Relaxed point defects in PmCsO2 (P63/mmc)

Each is one defect in a periodic cell, named by the atoms that it adds and removes. Nearby atoms may have rearranged, and its site needn't be the most stable one. Unless it was free, the lattice is the bulk crystal's, which may come from another functional.

One O vacancy (Cs14O27Pm14, charge +2), relaxed in r2SCAN:
55
Lattice="7.3048 6.3261 0 -1.8262 9.4892 0 0 0 13.7623" pbc="T T T"
Pm 0.05 6.26 0.04
Pm 3.687 6.406 0.041
Pm 1.743 9.484 0.042
Pm 3.652 12.656 0.047
O 5.524 5.273 1.138
O 1.807 11.641 1.141
O 5.453 11.564 1.137
O 1.86 5.239 1.155
O -0.048 8.425 1.153
O 3.666 8.485 1.153
Cs 3.653 4.223 3.45
Cs 5.485 13.709 3.45
Cs 1.824 7.382 3.478
Cs 3.65 10.544 3.451
Cs -0.001 4.242 3.577
Cs 5.466 7.372 3.577
Cs 0.018 10.532 3.576
O 0 2.11 5.689
O 1.807 5.267 5.706
O 5.476 5.293 5.699
O 3.664 8.423 5.705
O 0.004 8.455 5.708
O 1.806 11.588 5.699
O 5.495 11.589 5.698
Pm 3.651 12.654 6.845
Pm 1.825 3.164 6.903
Pm -0.003 6.328 6.877
Pm 3.651 6.325 6.878
Pm 7.301 6.329 6.902
Pm 1.831 9.491 6.88
Pm 5.48 9.491 6.902
O 3.659 4.212 8.039
O 3.657 10.553 8.038
O 5.471 13.706 8.038
O 0.001 4.221 8.058
O 1.825 7.38 8.05
O 5.475 7.383 8.057
O 0.002 10.542 8.055
Cs 5.464 5.269 10.246
Cs 1.836 11.587 10.245
Cs 5.479 11.616 10.246
Cs 0.004 2.105 10.346
Cs 1.818 5.286 10.267
Cs 0.015 8.441 10.27
Cs 3.639 8.423 10.269
O 3.686 4.249 12.575
O 3.609 10.563 12.573
O 5.489 13.665 12.573
O 0.007 4.141 12.72
O 1.827 7.383 12.663
O 5.544 7.427 12.72
O -0.068 10.58 12.717
Pm 2.016 3.276 13.621
Pm 5.286 9.603 13.62
Pm 5.481 15.597 13.619

One O vacancy (Cs14O27Pm14, charge +1, atomic moments summing to 0.3 μB), relaxed in r2SCAN:
55
Lattice="7.3048 6.3261 0 -1.8262 9.4892 0 0 0 13.7623" pbc="T T T"
Pm 0.034 6.285 0.016
Pm 3.672 6.379 0.016
Pm 1.772 9.483 0.019
Pm 3.651 12.654 0.013
O 1.853 5.268 1.146
O 5.495 5.258 1.132
O -0.018 8.412 1.146
O 3.641 8.462 1.148
O 1.831 11.623 1.135
O 5.455 11.593 1.131
Cs 3.646 4.217 3.432
Cs 3.661 10.547 3.437
Cs 5.48 13.72 3.432
Cs -0.002 4.258 3.548
Cs 1.822 7.381 3.461
Cs 5.448 7.361 3.545
Cs 0.033 10.529 3.549
O -0.001 2.111 5.718
O 1.823 5.269 5.722
O 5.481 5.277 5.719
O -0.003 8.441 5.724
O 3.656 8.438 5.724
O 1.819 11.601 5.72
O 5.478 11.594 5.719
Pm 1.827 3.164 6.901
Pm -0.002 6.33 6.879
Pm 3.652 6.325 6.879
Pm 7.302 6.329 6.9
Pm 1.83 9.492 6.882
Pm 5.48 9.492 6.901
Pm 3.652 12.655 6.862
O 1.827 7.381 8.049
O 0.002 4.224 8.056
O 3.655 4.219 8.052
O 5.475 7.381 8.056
O 0.003 10.543 8.055
O 3.654 10.549 8.052
O 5.478 13.707 8.05
Cs 0.002 2.108 10.349
Cs 1.819 5.279 10.284
Cs 5.47 5.274 10.266
Cs 0.01 8.444 10.288
Cs 3.648 8.43 10.288
Cs 1.829 11.585 10.267
Cs 5.484 11.609 10.266
O 3.655 4.229 12.583
O 1.826 7.382 12.62
O 3.642 10.543 12.583
O 5.488 13.701 12.583
O 0.002 4.168 12.665
O 5.521 7.41 12.666
O -0.042 10.566 12.661
Pm 1.948 3.236 13.674
Pm 5.355 9.563 13.677
Pm 5.479 15.676 13.676

One Cs vacancy (Cs13O28Pm14, charge -1), relaxed in r2SCAN:
55
Lattice="7.3048 6.3261 0 -1.8262 9.4892 0 0 0 13.7623" pbc="T T T"
Pm -0.002 6.328 0.014
Pm 3.649 6.319 0.014
Pm 1.834 9.487 0.014
O 0.001 2.105 1.159
O 1.821 5.26 1.191
O 5.483 5.253 1.172
O 0 8.44 1.19
O 3.663 8.428 1.19
O 1.837 11.606 1.174
O 5.465 11.596 1.173
Cs -0.002 4.211 3.44
Cs 3.647 4.211 3.438
Cs 1.825 7.376 3.439
Cs 5.491 7.371 3.438
Cs -0.003 10.546 3.438
Cs 3.664 10.538 3.438
Cs 5.48 13.714 3.437
O 0.001 2.107 5.717
O 1.821 5.265 5.686
O 5.482 5.254 5.702
O -0.004 8.443 5.686
O 3.662 8.433 5.686
O 1.835 11.608 5.701
O 5.464 11.598 5.703
Pm 0.001 0.012 6.909
Pm 1.813 3.156 6.911
Pm -0.002 6.33 6.862
Pm 3.652 6.319 6.863
Pm 1.834 9.489 6.862
Pm 5.491 9.478 6.911
Pm 3.653 12.649 6.885
O 3.651 4.221 8.04
O 0.001 4.257 7.985
O 1.827 7.379 8.02
O 5.446 7.358 7.986
O 0.036 10.522 7.985
O 3.652 10.535 8.04
O 5.485 13.706 8.039
Cs 1.759 5.196 10.318
Cs 5.537 5.353 10.318
Cs 3.746 8.408 10.318
Cs -0.028 8.524 10.318
Cs 5.524 11.509 10.319
Cs 1.73 11.606 10.319
O 3.652 4.218 12.597
O 1.827 7.378 12.617
O 3.653 10.534 12.596
O 5.488 13.703 12.598
O 0.002 4.255 12.653
O 5.445 7.354 12.653
O 0.04 10.519 12.652
Pm 0.004 0.012 13.729
Pm 1.816 3.156 13.728
Pm 5.491 9.478 13.727
Pm 3.654 12.648 13.751

One Pm vacancy (Cs14O28Pm13, charge -3), relaxed in r2SCAN:
55
Lattice="7.3048 6.3261 0 -1.8262 9.4892 0 0 0 13.7623" pbc="T T T"
Pm 1.786 3.126 0.01
Pm 3.707 6.31 0.011
Pm -0.013 6.375 0.012
O 1.826 5.272 1.121
O 3.725 8.427 1.225
O 1.779 11.539 1.226
O 5.449 11.663 1.227
O 0.017 2.48 1.356
O 5.145 5.09 1.359
O 0.32 8.235 1.354
Cs 5.543 7.362 3.257
Cs -0.047 10.487 3.258
Cs 5.463 13.77 3.254
Cs 3.568 4.149 3.414
Cs -0.018 4.32 3.415
Cs 1.929 7.342 3.411
Cs 3.655 10.54 3.388
O 0.002 2.109 5.733
O 5.476 5.272 5.732
O -0.001 8.429 5.734
O 3.663 8.44 5.732
O 1.825 11.584 5.732
O 5.466 11.603 5.73
O 1.826 5.271 5.756
Pm -0.001 -0.001 6.882
Pm 1.821 3.159 6.883
Pm 0 6.33 6.881
Pm 3.659 6.321 6.881
Pm 1.821 9.489 6.879
Pm 5.481 9.483 6.879
Pm 3.656 12.656 6.878
O 0.012 4.211 8.033
O 3.653 4.228 8.031
O 1.818 7.371 8.03
O 5.478 7.385 8.028
O 0.005 10.541 8.028
O 3.654 10.543 8.003
O 5.478 13.703 8.028
Cs 5.493 11.497 10.346
Cs 1.91 11.665 10.348
Cs 1.828 5.269 10.375
Cs 3.549 8.471 10.35
Cs 0.022 2.04 10.507
Cs 5.529 5.324 10.5
Cs -0.064 8.453 10.5
O 5.161 7.579 12.404
O 0.336 10.722 12.403
O 5.465 13.334 12.405
O 0.028 4.149 12.533
O 3.703 4.277 12.535
O 1.753 7.387 12.538
O 3.655 10.541 12.639
Pm 3.694 12.689 13.748
Pm 5.492 9.435 13.753
Pm 1.776 9.506 13.75

One Pm vacancy (Cs14O28Pm13, charge -2, atomic moments summing to 0.8 μB), relaxed in r2SCAN:
55
Lattice="7.3048 6.3261 0 -1.8262 9.4892 0 0 0 13.7623" pbc="T T T"
Pm 1.809 3.145 0.004
Pm -0.003 6.358 0.018
Pm 1.791 9.493 0.001
O 1.831 5.269 1.122
O 3.711 8.431 1.204
O 1.788 11.549 1.206
O 5.453 11.65 1.207
O 0.014 2.47 1.349
O 5.155 5.094 1.351
O 0.311 8.24 1.351
Cs 5.531 7.364 3.294
Cs -0.037 10.497 3.291
Cs 5.472 13.758 3.277
Cs 3.579 4.158 3.447
Cs -0.012 4.303 3.448
Cs 1.915 7.342 3.437
Cs 3.658 10.546 3.405
O 0.006 2.111 5.727
O 5.474 5.271 5.722
O 0.001 8.431 5.727
O 3.661 8.439 5.722
O 1.823 11.586 5.722
O 5.471 11.602 5.723
O 1.825 5.27 5.754
Pm 1.825 3.156 6.889
Pm -0.001 6.334 6.885
Pm 3.662 6.324 6.883
Pm 7.301 6.325 6.879
Pm 1.822 9.492 6.878
Pm 5.479 9.477 6.876
Pm 3.655 12.657 6.872
O 0.008 4.209 8.037
O 3.657 4.229 8.038
O 1.819 7.376 8.036
O 5.479 7.384 8.037
O 0.003 10.538 8.035
O 3.657 10.544 8.009
O 5.474 13.703 8.035
Cs 3.561 8.47 10.322
Cs 5.497 11.51 10.314
Cs 1.898 11.651 10.313
Cs 1.817 5.27 10.356
Cs 0.015 2.054 10.481
Cs 5.52 5.314 10.469
Cs -0.05 8.449 10.473
O 5.171 7.574 12.411
O 0.326 10.719 12.408
O 5.466 13.341 12.411
O 0.026 4.164 12.556
O 3.692 4.265 12.554
O 1.768 7.382 12.558
O 3.648 10.542 12.638
Pm 5.481 9.459 13.747
Pm 3.685 6.321 13.76
Pm 3.673 12.667 13.753

One interstitial O atom (Cs14O29Pm14, charge -2), loosely relaxed in r2SCAN:
57
Lattice="7.3048 6.3261 0 -1.8262 9.4892 0 0 0 13.7623" pbc="T T T"
Pm 1.862 3.144 0.022
O 5.545 5.267 1.029
O 0.022 8.382 1.039
O 5.478 11.612 1.038
O 0 2.067 1.073
O 1.852 5.294 1.075
O 3.68 8.422 1.119
O 1.893 11.565 1.076
Cs -0.17 4.254 3.382
Cs 3.863 4.331 3.365
Cs 0.015 10.321 3.36
Cs 1.888 7.28 3.5
Cs 5.531 7.434 3.5
Cs 3.579 10.541 3.485
Cs 5.499 13.656 3.477
O 1.888 3.153 4.246
O 3.685 8.415 5.727
O -0.172 1.972 5.801
O 5.545 5.254 5.769
O 1.856 5.497 5.821
O 0.017 8.388 5.765
O 2.076 11.455 5.826
O 5.504 11.609 5.773
Pm 1.872 3.141 6.431
Pm 3.689 6.308 6.932
Pm -1.786 9.471 6.941
Pm 1.861 9.463 6.934
Pm 5.515 9.474 6.931
Pm 3.688 12.633 6.946
Pm 0.034 6.303 6.952
O 0.009 4.2 8.028
O 3.693 4.211 8.012
O 0.047 10.522 8.007
O 1.881 7.371 8.167
O 5.502 7.373 8.156
O 3.691 10.506 8.16
O 5.514 13.695 8.168
Cs 0.054 2.116 10.222
Cs 1.853 5.223 10.228
Cs 1.835 11.606 10.216
Cs 5.492 5.27 10.307
Cs 0.041 8.422 10.31
Cs 3.696 8.42 10.325
Cs 5.521 11.551 10.31
O 1.871 7.368 12.529
O 5.504 7.378 12.532
O 3.677 10.517 12.531
O 5.509 13.687 12.492
O 0.041 4.176 12.561
O 3.656 4.211 12.552
O 0.051 10.547 12.55
Pm 0.031 6.306 13.695
Pm 3.677 6.315 13.718
Pm -1.794 9.471 13.688
Pm 1.856 9.476 13.717
Pm 5.508 9.468 13.719
Pm 3.674 12.636 13.688

One interstitial O atom (Cs14O29Pm14, charge -1, atomic moments summing to 0.9 μB), loosely relaxed in r2SCAN:
57
Lattice="7.3048 6.3261 0 -1.8262 9.4892 0 0 0 13.7623" pbc="T T T"
O 5.583 5.248 1.045
O 0.06 8.361 1.044
O 0.053 2.052 1.094
O 1.89 5.258 1.098
O 3.704 8.394 1.126
O 1.907 11.547 1.086
O 5.532 11.573 1.102
Cs 3.903 4.372 3.304
Cs -0.009 10.264 3.306
Cs 0.064 4.168 3.45
Cs 3.632 10.544 3.449
Cs 5.539 13.589 3.447
Cs 1.896 7.322 3.471
Cs 5.548 7.444 3.468
O 2.156 2.984 4.537
O 5.486 5.292 5.74
O -0.03 8.428 5.749
O 3.627 8.436 5.717
O 1.983 11.51 5.72
O 5.468 11.622 5.742
O -0.206 2.053 5.786
O 1.774 5.483 5.791
Pm 1.808 3.179 6.731
Pm -0.022 6.346 6.925
Pm 3.631 6.341 6.895
Pm 7.28 6.352 6.899
Pm 1.805 9.477 6.902
Pm 5.444 9.498 6.913
Pm 3.656 12.676 6.907
O -0.029 4.226 8.029
O 3.629 4.221 8
O -0.002 10.571 8.004
O 1.823 7.42 8.117
O 5.447 7.389 8.118
O 3.608 10.564 8.091
O 5.431 13.724 8.11
Cs 1.835 11.609 10.249
Cs 0.03 2.112 10.259
Cs 1.84 5.248 10.266
Cs 5.482 5.261 10.301
Cs 0.011 8.425 10.307
Cs 3.674 8.433 10.311
Cs 5.494 11.581 10.311
O 1.9 7.337 12.53
O 5.535 7.361 12.535
O 0.078 10.523 12.542
O 3.722 10.5 12.549
O 5.541 13.656 12.51
O 0.058 4.16 12.56
O 3.701 4.185 12.554
Pm 1.896 3.124 13.75
Pm 0.064 6.281 13.706
Pm 3.716 6.298 13.708
Pm -1.766 9.448 13.683
Pm 1.891 9.449 13.707
Pm 5.542 9.446 13.738
Pm 3.717 12.614 13.699

One interstitial Cs atom (Cs15O28Pm14, charge +1), loosely relaxed in r2SCAN:
57
Lattice="7.3048 6.3261 0 -1.8262 9.4892 0 0 0 13.7623" pbc="T T T"
O 3.611 8.604 0.94
O 1.927 11.711 0.892
O 5.538 11.61 1.031
O 1.904 5.331 1.133
O 5.527 5.283 1.11
O 0.051 8.471 1.114
O 0.047 2.143 1.171
Cs 4.637 7.324 2.865
Cs 0.896 10.522 2.869
Cs 5.441 13.314 3.104
Cs 0.18 3.984 3.41
Cs 3.747 4.205 3.584
Cs 1.473 7.253 3.65
Cs 3.998 10.457 3.802
Cs 0.038 0.49 4.245
O 1.91 5.29 5.741
O 3.726 8.47 5.736
O 1.927 11.644 5.72
O 5.579 5.315 5.799
O 0.019 8.498 5.833
O 5.575 11.613 5.782
O 0.079 2.254 6.002
Pm 0.072 6.353 6.919
Pm 3.741 6.376 6.884
Pm 1.89 9.527 6.907
Pm 3.73 12.707 6.923
Pm 1.925 3.224 6.953
Pm 5.57 9.54 7.015
Pm -1.736 9.494 7.245
O 1.906 7.426 8.035
O 0.084 4.303 8.119
O 3.762 4.277 8.07
O 5.526 7.406 8.14
O 0.109 10.579 8.134
O 3.699 10.601 8.072
O 5.563 13.716 8.144
Cs 1.885 5.328 10.253
Cs 3.723 8.481 10.252
Cs 1.889 11.652 10.257
Cs 5.545 11.654 10.312
Cs 0.061 2.172 10.399
Cs 5.528 5.317 10.367
Cs 0.082 8.467 10.364
O 0.067 4.281 12.549
O 3.676 4.305 12.497
O 1.874 7.398 12.5
O -0.002 10.615 12.545
O 3.732 10.604 12.458
O 5.528 7.411 12.584
O 5.57 13.781 12.553
Pm 1.91 9.539 13.519
Pm 3.668 6.333 13.599
Pm 3.707 12.709 13.631
Pm 1.863 3.236 13.669
Pm 0.071 6.386 13.701
Pm 5.528 9.562 13.665
Pm 0.052 0.049 13.752

One interstitial Pm atom (Cs14O28Pm15, charge +3), loosely relaxed in r2SCAN:
57
Lattice="7.3048 6.3261 0 -1.8262 9.4892 0 0 0 13.7623" pbc="T T T"
Pm 0.07 6.232 0.043
Pm 3.784 6.242 0.039
Pm -1.715 9.403 0.044
Pm 1.905 9.352 -0.001
Pm 5.522 9.457 0.04
O 1.839 11.564 1.073
O 0.357 2.143 1.172
O 1.956 4.931 1.178
O 5.586 5.19 1.177
O 0.091 8.327 1.184
O 3.704 8.363 1.18
O 5.537 11.513 1.192
Pm 2.134 2.978 2.289
Cs 5.39 13.469 3.286
Cs 5.5 7.737 3.389
Cs 1.814 7.363 3.467
Cs 3.379 10.598 3.593
Cs 4.037 4.844 3.819
Cs -0.158 4.378 3.874
Cs -0.395 9.928 3.859
O 2.734 2.653 4.518
O -0.138 2.089 5.783
O 1.812 5.449 5.794
O 3.627 8.432 5.768
O 5.464 11.637 5.822
O 5.629 5.336 5.879
O 0.05 8.369 5.937
Pm 1.788 3.215 6.693
Pm 0.024 0.08 7.032
Pm 0.031 6.316 7.005
Pm 3.71 6.332 6.973
Pm 5.45 9.488 6.975
Pm 1.861 9.3 7.067
Pm 3.854 12.777 7.063
O 3.654 4.143 7.89
O 0.132 10.664 7.91
O 0.049 4.171 8.017
O 3.601 10.603 8.007
O 1.897 7.386 8.194
O 5.475 7.407 8.163
O 5.489 13.729 8.203
Cs 1.902 11.561 10.115
Cs 0.04 2.059 10.184
Cs 1.902 5.26 10.194
Cs 5.537 5.267 10.437
Cs 0.05 8.381 10.438
Cs 5.521 11.544 10.396
Cs 3.717 8.41 10.472
O 0.002 4.179 12.502
O 3.787 4.178 12.502
O 0.076 10.403 12.506
O 1.91 7.247 12.69
O 5.585 7.319 12.723
O 3.756 10.454 12.665
O 5.601 13.63 12.67
Pm 1.878 3.098 13.092
Pm 3.757 12.589 13.725

One interstitial Pm atom (Cs14O28Pm15, charge +2, atomic moments summing to 0.5 μB), loosely relaxed in r2SCAN:
57
Lattice="7.3048 6.3261 0 -1.8262 9.4892 0 0 0 13.7623" pbc="T T T"
Pm 0.069 6.225 0.037
Pm 3.775 6.242 0.037
Pm -1.715 9.406 0.038
Pm 1.907 9.359 0.003
Pm 5.534 9.449 0.038
O 1.81 11.572 1.049
O 0.366 2.145 1.105
O 1.944 4.932 1.126
O 5.59 5.193 1.144
O 0.09 8.32 1.161
O 3.711 8.365 1.171
O 5.534 11.512 1.174
Pm 2.121 3.008 2.387
Cs 5.359 13.436 3.321
Cs 5.587 7.773 3.406
Cs 1.79 7.315 3.462
Cs 3.377 10.556 3.553
Cs 4.037 4.891 3.763
Cs -0.388 9.896 3.798
Cs -0.111 4.403 3.875
O 2.814 2.605 4.599
O -0.123 2.088 5.819
O 1.823 5.449 5.835
O 3.625 8.438 5.782
O 5.452 11.646 5.846
O 5.611 5.333 5.898
O 0.031 8.379 5.951
Pm 1.806 3.21 6.699
Pm 0.024 0.081 7.025
Pm 0.02 6.314 6.998
Pm 3.707 6.334 6.971
Pm 5.447 9.494 6.963
Pm 1.853 9.311 7.053
Pm 3.832 12.778 7.061
O 3.65 4.149 7.929
O 0.128 10.663 7.937
O 0.041 4.178 8.03
O 3.592 10.604 8.022
O 1.888 7.405 8.2
O 5.472 7.418 8.173
O 5.475 13.722 8.21
Cs 1.895 11.561 10.135
Cs 0.044 2.063 10.187
Cs 1.899 5.261 10.2
Cs 5.541 5.27 10.436
Cs 0.047 8.378 10.432
Cs 5.516 11.548 10.396
Cs 3.707 8.413 10.467
O 0.003 4.177 12.483
O 3.793 4.182 12.49
O 0.085 10.389 12.486
O 1.907 7.254 12.671
O 5.58 7.319 12.7
O 3.757 10.456 12.653
O 5.595 13.625 12.651
Pm 1.883 3.084 13.136
Pm 3.746 12.59 13.733

O in place of one Cs atom (Cs13O29Pm14, charge -1), loosely relaxed in r2SCAN:
56
Lattice="7.3048 6.3261 0 -1.8262 9.4892 0 0 0 13.7623" pbc="T T T"
Pm 1.882 9.493 0.003
Pm 3.564 6.265 0.09
O -0.025 2.086 1.096
O 5.495 5.248 1.139
O -0.027 8.493 1.138
O 5.475 11.559 1.112
O 1.824 5.268 1.215
O 3.695 8.419 1.176
O 1.858 11.62 1.162
Cs 0.018 4.208 3.416
Cs 3.659 4.203 3.448
Cs 5.515 7.369 3.37
Cs 3.675 10.541 3.395
Cs 0.001 10.554 3.402
Cs 5.488 13.722 3.397
Cs 1.827 7.391 3.452
O 1.832 5.267 5.649
O 0.012 8.45 5.647
O 3.674 8.437 5.645
O 0.021 2.116 5.681
O 5.502 5.255 5.663
O 1.848 11.612 5.671
O 5.484 11.601 5.663
Pm 0.014 6.335 6.832
Pm 3.666 6.326 6.825
Pm 1.851 9.495 6.831
Pm 3.672 12.654 6.848
Pm 0.017 0.02 6.869
Pm 1.829 3.161 6.888
Pm 5.508 9.481 6.873
O 0.018 4.265 7.95
O 5.456 7.359 7.93
O 3.67 4.227 8.004
O 1.843 7.383 7.987
O 0.055 10.526 7.951
O 3.67 10.542 8.004
O 5.503 13.71 8.005
Cs 1.792 5.22 10.315
Cs 5.559 5.361 10.258
Cs 3.76 8.414 10.266
Cs -0.019 8.559 10.287
Cs 5.569 11.484 10.281
Cs 1.76 11.621 10.292
O 6.355 7.885 11.883
O 3.637 4.214 12.601
O 5.232 7.226 12.596
O 1.832 7.366 12.634
O 0.139 10.532 12.639
O 3.676 10.534 12.555
O 5.497 13.714 12.562
O 0.064 4.333 12.652
Pm -1.774 9.518 13.64
Pm 5.532 9.508 13.635
Pm 1.819 3.133 13.689
Pm 3.657 12.664 13.727
Pm -0.011 6.353 13.756

O in place of one Cs atom (Cs13O29Pm14, charge -3), loosely relaxed in r2SCAN:
56
Lattice="7.3048 6.3261 0 -1.8262 9.4892 0 0 0 13.7623" pbc="T T T"
Pm 1.815 3.133 0.002
Pm 1.847 9.467 0.037
Pm 5.493 9.461 0.022
Pm 3.655 12.631 0.042
Pm -0.005 6.315 0.061
Pm 3.645 6.297 0.087
O 0.006 2.096 1.191
O 1.789 5.238 1.244
O 5.497 5.229 1.219
O -0.003 8.431 1.203
O 3.664 8.436 1.247
O 1.842 11.584 1.209
O 5.461 11.579 1.217
Cs -0.036 4.247 3.44
Cs 3.611 4.213 3.43
Cs 1.804 7.42 3.43
Cs 3.634 10.596 3.427
Cs 5.511 7.383 3.546
Cs 5.457 13.79 3.534
Cs -0.051 10.546 3.574
O 3.61 8.549 5.518
O 5.305 5.23 5.605
O 1.741 5.324 5.581
O 1.825 11.681 5.623
O 5.427 11.712 5.608
O 0.004 2.235 5.733
O 0.099 8.461 5.658
Pm 3.59 6.369 6.739
Pm -0.036 6.451 6.82
Pm 1.842 9.54 6.821
Pm 5.458 9.602 6.781
Pm 3.614 12.754 6.84
Pm 1.786 3.245 6.859
Pm -0.039 0.233 7.537
O 5.206 7.547 7.719
O -0.033 4.34 7.95
O 0.223 10.698 7.919
O 3.614 4.325 7.996
O 1.805 7.415 7.973
O 3.672 10.62 8.001
O 5.454 13.677 8.019
O 7.09 6.878 9.679
Cs 4.36 8.25 10.247
Cs 1.824 5.254 10.277
Cs 1.64 11.497 10.285
Cs 5.589 11.51 10.261
Cs 5.495 5.004 10.41
Cs 0.043 8.488 10.359
O 3.673 10.53 12.648
O -0.004 4.243 12.69
O 3.628 4.206 12.695
O 1.841 7.334 12.71
O 0.077 10.514 12.742
O 5.492 13.659 12.672
O 5.413 7.332 12.804
Pm 0.007 0.006 13.708

O in place of one Cs atom (Cs13O29Pm14, charge -2, atomic moments summing to 0.9 μB), loosely relaxed in r2SCAN:
56
Lattice="7.3048 6.3261 0 -1.8262 9.4892 0 0 0 13.7623" pbc="T T T"
Pm -0.013 6.328 0.039
Pm 1.829 9.483 0.033
Pm 3.65 12.643 0.027
Pm 3.635 6.319 0.056
O -0.011 2.106 1.189
O 5.481 5.246 1.204
O 1.797 5.259 1.237
O -0.009 8.441 1.214
O 3.655 8.44 1.226
O 1.828 11.603 1.205
O 5.46 11.593 1.209
Cs 3.659 4.224 3.44
Cs 1.827 7.405 3.434
Cs 3.654 10.568 3.44
Cs -0.008 4.209 3.454
Cs 5.512 7.374 3.504
Cs -0.014 10.556 3.507
Cs 5.47 13.757 3.511
O 1.804 5.283 5.622
O 3.694 8.469 5.611
O 1.865 11.664 5.644
O 5.485 5.286 5.735
O 0.025 8.472 5.7
O 5.461 11.629 5.669
O 0 2.118 5.775
Pm 3.625 6.332 6.806
Pm 1.863 9.509 6.817
Pm 1.825 3.194 6.903
Pm -0.004 6.386 6.852
Pm 5.497 9.54 6.908
Pm 3.667 12.695 6.875
Pm 0.006 0.12 7.183
O 5.265 7.428 7.926
O 0.234 10.607 7.925
O 3.644 4.249 8.025
O 0.016 4.315 7.969
O 1.824 7.402 8
O 3.674 10.575 8.043
O 5.498 13.666 8.054
O 7.052 7.262 9.371
Cs 1.758 5.225 10.303
Cs 3.867 8.374 10.296
Cs -0.084 8.579 10.32
Cs 5.545 11.482 10.312
Cs 1.682 11.568 10.304
Cs 5.467 5.238 10.356
O 3.648 10.539 12.625
O 5.475 13.691 12.639
O 3.631 4.214 12.656
O -0.004 4.26 12.679
O 5.416 7.349 12.736
O 1.822 7.366 12.655
O 0.041 10.521 12.707
Pm 7.294 6.339 13.743
Pm 1.804 3.152 13.751
Pm 5.487 9.475 13.751

O in place of one Pm atom (Cs14O29Pm13, charge +1, atomic moments summing to 1.7 μB), loosely relaxed in r2SCAN:
56
Lattice="7.3048 6.3261 0 -1.8262 9.4892 0 0 0 13.7623" pbc="T T T"
O 6.409 6.354 0.026
Pm 1.752 3.14 0.057
Pm 5.508 9.575 0.172
O 5.606 5.585 0.892
O 3.651 8.396 1.102
O 1.78 5.28 1.174
O 1.824 11.592 1.156
O 5.378 11.65 1.155
O 0.259 8.27 1.315
O -0.031 2.513 1.417
Cs 5.514 7.437 3.446
Cs -0.052 10.557 3.358
Cs 5.485 13.747 3.429
Cs 3.651 4.214 3.521
Cs 0.008 4.335 3.531
Cs 1.864 7.41 3.514
Cs 3.638 10.567 3.47
O -0.005 2.102 5.721
O 1.859 5.277 5.734
O 5.476 5.266 5.704
O -0.014 8.414 5.714
O 3.67 8.431 5.715
O 1.828 11.613 5.692
O 5.481 11.611 5.737
Pm 1.826 3.154 6.875
Pm 0.003 6.334 6.91
Pm 3.668 6.329 6.894
Pm -1.826 9.484 6.883
Pm 1.818 9.489 6.856
Pm 5.49 9.479 6.876
Pm 3.663 12.652 6.878
O 0.02 4.2 8.034
O 3.661 4.218 8.045
O 0.004 10.542 8.032
O 3.636 10.514 8.027
O 5.477 13.702 8.045
O 1.84 7.398 8.055
O 5.49 7.385 8.071
Cs 3.621 8.405 10.231
Cs 5.494 11.483 10.245
Cs 1.85 11.605 10.224
Cs 1.803 5.228 10.288
Cs 5.505 5.23 10.321
Cs 0.023 2.06 10.364
Cs -0.051 8.423 10.397
O 0.28 10.712 12.425
O 5.411 13.309 12.375
O 1.75 7.374 12.545
O -0.049 4.161 12.647
O 3.656 10.494 12.612
O 3.623 4.292 12.657
O 5.623 7.096 12.879
Pm 3.613 12.552 13.576
Pm -0.159 6.36 13.697
Pm 3.314 6.337 13.759
Pm 1.792 9.521 13.76

O in place of one Pm atom (Cs14O29Pm13, charge -1, atomic moments summing to 1.7 μB), loosely relaxed in r2SCAN:
56
Lattice="7.3048 6.3261 0 -1.8262 9.4892 0 0 0 13.7623" pbc="T T T"
Pm 1.783 3.145 0.036
Pm 5.492 9.484 0.016
Pm 0.066 6.302 0.073
Pm 3.568 12.646 0.072
O 1.823 5.318 1.147
O 3.68 8.465 1.192
O 1.828 11.593 1.211
O 5.451 11.695 1.162
O 0.009 2.529 1.348
O 5.151 5.127 1.406
O 0.308 8.273 1.4
Cs 5.542 7.42 3.299
Cs -0.043 10.562 3.342
Cs 5.47 13.786 3.339
Cs 3.659 10.569 3.427
Cs 3.589 4.217 3.506
Cs -0.014 4.341 3.471
Cs 1.912 7.4 3.481
O 0.012 2.131 5.736
O 5.478 5.295 5.732
O 0.002 8.459 5.724
O 3.661 8.457 5.721
O 1.819 11.624 5.73
O 5.469 11.637 5.729
O 1.828 5.296 5.756
Pm 0.003 0.024 6.887
Pm 1.819 3.183 6.915
Pm 3.66 6.347 6.894
Pm 0.002 6.364 6.886
Pm 1.824 9.519 6.88
Pm 5.482 9.499 6.866
Pm 3.656 12.682 6.885
O -0.002 4.241 8.045
O 1.817 7.409 8.043
O 5.477 7.407 8.042
O 3.663 10.564 8.017
O 3.659 4.26 8.052
O 0.011 10.559 8.051
O 5.48 13.725 8.06
Cs 5.494 11.499 10.22
Cs 3.562 8.5 10.306
Cs 1.893 11.694 10.324
Cs 1.821 5.288 10.371
Cs 5.489 5.363 10.409
Cs -0.018 8.502 10.402
Cs 0.007 2.066 10.533
O 5.466 13.324 12.286
O 5.136 7.603 12.416
O 0.331 10.746 12.43
O 0.03 4.232 12.587
O 3.718 4.293 12.594
O 1.75 7.403 12.591
O 3.641 10.594 12.642
O 5.478 14.399 13.204
Pm 3.674 6.38 13.737
Pm 1.816 9.535 13.713
